Relaxed crystal structures

Pt2PbSb (P-6m2), relaxed in r2SCAN:
{"group": "P-6m2", "cell": {"a": 4.24, "c": 5.537}, "sites": [["Pt", "2g", 0, 0, 0.255], ["Pb", "1c", "1/3", "2/3", 0], ["Sb", "1f", "2/3", "1/3", 0.5]]}

Mg2PtSb (F-43m), relaxed in r2SCAN:
{"group": "F-43m", "cell": {"a": 6.746}, "sites": [["Sb", "4a", 0, 0, 0], ["Mg", "4b", 0.5, 0.5, 0.5], ["Pt", "4c", 0.25, 0.25, 0.25], ["Mg", "4d", 0.75, 0.75, 0.75]]}

Mg2PtSb (Fm-3m), relaxed in r2SCAN:
{"group": "Fm-3m", "cell": {"a": 6.722}, "sites": [["Sb", "4a", 0, 0, 0], ["Pt", "4b", 0.5, 0.5, 0.5], ["Mg", "8c", 0.25, 0.25, 0.25]]}

In2SbTe (R-3m), relaxed in r2SCAN:
{"group": "R-3m", "cell": {"a": 4.35, "c": 21.268}, "sites": [["Sb", "3a", 0, 0, 0], ["Te", "3b", 0, 0, 0.5], ["In", "6c", 0, 0, 0.2553]]}

In2SbTe (P4/mmm), relaxed in r2SCAN:
{"group": "P4/mmm", "cell": {"a": 4.349, "c": 6.136}, "sites": [["Sb", "1a", 0, 0, 0], ["In", "1c", 0.5, 0.5, 0], ["In", "1b", 0, 0, 0.5], ["Te", "1d", 0.5, 0.5, 0.5]]}

Pd2SbTe (P-6m2), relaxed in r2SCAN:
{"group": "P-6m2", "cell": {"a": 4.153, "c": 5.693}, "sites": [["Pd", "2g", 0, 0, 0.2563], ["Te", "1c", "1/3", "2/3", 0], ["Sb", "1f", "2/3", "1/3", 0.5]]}

Sn2SbTe (P4/mmm), relaxed in PBEsol:
{"group": "P4/mmm", "cell": {"a": 4.354, "c": 6.2}, "sites": [["Sb", "1a", 0, 0, 0], ["Sn", "1c", 0.5, 0.5, 0], ["Sn", "1b", 0, 0, 0.5], ["Te", "1d", 0.5, 0.5, 0.5]]}

Pd2BiSb (P-6m2), relaxed in r2SCAN:
{"group": "P-6m2", "cell": {"a": 4.18, "c": 5.723}, "sites": [["Pd", "2g", 0, 0, 0.257], ["Bi", "1c", "1/3", "2/3", 0], ["Sb", "1f", "2/3", "1/3", 0.5]]}

Pd2BiSb (P-6m2), relaxed in PBEsol:
{"group": "P-6m2", "cell": {"a": 4.162, "c": 5.639}, "sites": [["Pd", "2g", 0, 0, 0.2566], ["Bi", "1c", "1/3", "2/3", 0], ["Sb", "1f", "2/3", "1/3", 0.5]]}

SrBi2Sb (P4/mmm), relaxed in PBEsol:
{"group": "P4/mmm", "cell": {"a": 4.852, "c": 5.095}, "sites": [["Sr", "1a", 0, 0, 0], ["Sb", "1c", 0.5, 0.5, 0], ["Bi", "2e", 0, 0.5, 0.5]]}

BaBi2Sb (P4/mmm), relaxed in r2SCAN:
{"group": "P4/mmm", "cell": {"a": 5.022, "c": 5.25}, "sites": [["Ba", "1a", 0, 0, 0], ["Sb", "1c", 0.5, 0.5, 0], ["Bi", "2e", 0, 0.5, 0.5]]}
